Relaxed crystal structures

NaTaO3 (Cmcm), relaxed in r2SCAN:
{"group": "Cmcm", "cell": {"a": 7.722, "b": 7.805, "c": 7.814}, "sites": [["Na", "4c", 0, -0.0113, 0.25], ["Na", "4c", 0, 0.4965, 0.25], ["Ta", "8d", 0.25, 0.25, 0], ["O", "8e", 0.2931, 0, 0], ["O", "8f", 0, 0.2088, 0.0394], ["O", "8g", 0.2905, 0.2564, 0.25]]}

NaTaO3 (Im-3), relaxed in r2SCAN:
{"group": "Im-3", "cell": {"a": 7.787}, "sites": [["Na", "2a", 0, 0, 0], ["Na", "6b", 0, 0.5, 0.5], ["Ta", "8c", 0.25, 0.25, 0.25], ["O", "24g", 0, 0.2805, 0.215]]}

NaOsO3 (Im-3), relaxed in r2SCAN:
{"group": "Im-3", "cell": {"a": 7.596}, "sites": [["Na", "2a", 0, 0, 0], ["Na", "6b", 0, 0.5, 0.5], ["Os", "8c", 0.25, 0.25, 0.25], ["O", "24g", 0, 0.2835, 0.2127]]}

NaSbO3 (Im-3), relaxed in r2SCAN:
{"group": "Im-3", "cell": {"a": 7.707}, "sites": [["Na", "2a", 0, 0, 0], ["Na", "6b", 0, 0.5, 0.5], ["Sb", "8c", 0.25, 0.25, 0.25], ["O", "24g", 0, 0.2869, 0.2072]]}

NaNbO3 (Pmc21), relaxed in r2SCAN:
{"group": "Pmc2_1", "cell": {"a": 7.735, "b": 5.51, "c": 5.579}, "sites": [["Na", "2a", 0, 0.7391, 0.246], ["Na", "2b", 0.5, 0.7404, 0.2818], ["Nb", "4c", 0.2506, 0.2436, 0.2619], ["O", "2a", 0, 0.3146, 0.2351], ["O", "2b", 0.5, 0.1827, 0.2109], ["O", "4c", 0.2848, 0.5415, 0.0189], ["O", "4c", 0.2174, 0.041, 0.9408]]}

NaNbO3 (Im-3), relaxed in r2SCAN:
{"group": "Im-3", "cell": {"a": 7.789}, "sites": [["Na", "2a", 0, 0, 0], ["Na", "6b", 0, 0.5, 0.5], ["Nb", "8c", 0.25, 0.25, 0.25], ["O", "24g", 0, 0.2812, 0.2139]]}

Na2CrO4 (Cmcm), relaxed in r2SCAN:
{"group": "Cmcm", "cell": {"a": 5.84, "b": 9.151, "c": 7.085}, "sites": [["Na", "4a", 0, 0, 0], ["Na", "4c", 0, 0.6862, 0.25], ["Cr", "4c", 0, 0.3543, 0.25], ["O", "8f", 0, 0.2506, 0.063], ["O", "8g", 0.2297, 0.4595, 0.25]]}

NaPaO3 (Im-3), relaxed in r2SCAN:
{"group": "Im-3", "cell": {"a": 8.398}, "sites": [["Na", "2a", 0, 0, 0], ["Na", "6b", 0, 0.5, 0.5], ["Pa", "8c", 0.25, 0.25, 0.25], ["O", "24g", 0, 0.2934, 0.1958]]}

NaUO3 (Im-3), relaxed in r2SCAN:
{"group": "Im-3", "cell": {"a": 8.312}, "sites": [["Na", "2a", 0, 0, 0], ["Na", "6b", 0, 0.5, 0.5], ["U", "8c", 0.25, 0.25, 0.25], ["O", "24g", 0, 0.2918, 0.1983]]}
